Relaxed surfaces of BaSi (Cmcm)

Miller indices refer to the conventional cell with roughly a = 5.0 Å, b = 11.9 Å, c = 4.1 Å. A slab's termination, or an adsorbate's site, needn't be the most stable one. Unless it was free, the lattice is the bulk crystal's, which may come from another functional.

A (010) slab (6 Ba and 6 Si atoms), relaxed in r2SCAN+rVV10:
12
Lattice="4.1228 0 0 0 5.0416 0 0 0 31.118" pbc="T T F"
Ba 1.031 0 7.904
Si 3.092 2.521 8.897
Si 1.031 2.521 10.274
Ba 3.092 0 11.265
Ba 1.031 2.521 13.883
Si 3.092 0 14.866
Si 1.031 0 16.252
Ba 3.092 2.521 17.235
Ba 1.031 0 19.853
Si 3.092 2.521 20.844
Si 1.031 2.521 22.221
Ba 3.092 0 23.214
